Relaxed point defects in Pr3AlN (Pm-3m)

Each is one defect in a periodic cell, named by the atoms that it adds and removes. Nearby atoms may have rearranged, and its site needn't be the most stable one. Unless it was free, the lattice is the bulk crystal's, which may come from another functional.

One N vacancy (Al10N9Pr30), relaxed in r2SCAN+rVV10:
49
Lattice="-5.0288 0 -10.0575 0 -10.0575 -10.0575 -10.0575 0 5.0288" pbc="T T T"
Pr -7.543 -7.543 -15.086
Pr -9.993 -7.553 -12.561
N -7.583 -7.558 -12.564
Pr -5.05 -7.555 -12.565
Pr -7.54 -5.024 -12.557
Pr -2.521 -7.535 -10.078
Al -10.057 -5.034 -10.056
Al -5.029 -5.029 -10.058
Pr -7.543 -2.514 -10.058
Pr -7.537 -7.552 -10.037
Pr -12.585 -7.539 -9.992
N -12.582 -7.546 -7.581
Pr -5.008 -7.531 -7.55
N -2.474 -7.528 -7.552
Pr -0.064 -7.534 -7.554
Pr -7.537 -5.018 -7.552
Pr -2.519 -5.004 -7.553
Pr -7.547 -0.005 -7.558
Pr -10.058 -7.543 -7.543
N -7.534 -7.54 -7.505
Pr -12.583 -5.019 -7.54
N -12.572 -2.514 -7.543
Pr -10.054 -2.519 -7.544
N -7.545 -2.508 -7.543
Pr -5.036 -2.51 -7.544
Pr -7.53 -7.548 -5.095
Al -10.058 -10.052 -5.03
Al -10.057 -5.027 -5.03
Al -5.026 -5.029 -5.029
Al -0.001 -5.029 -5.03
Pr -12.574 -2.509 -5.041
Pr -7.544 -2.512 -5.039
Pr -2.514 -2.517 -5.019
Al -10.056 0.001 -5.027
Al -5.031 0.001 -5.029
Pr -7.538 -4.968 -2.509
N -7.543 -2.557 -2.517
N -12.572 -2.471 -2.512
Pr -10.058 -2.514 -2.514
Pr -5.021 -2.519 -2.513
N -2.513 -2.521 -2.514
Pr -0.003 -2.51 -2.514
Pr -12.577 -0.061 -2.519
Pr -7.539 -0.024 -2.505
Pr -2.521 -0.011 -2.505
Pr -7.541 -2.52 0.012
Al -10.058 -0.002 0.001
Al -5.029 0 0
Pr -7.533 -0.01 2.511
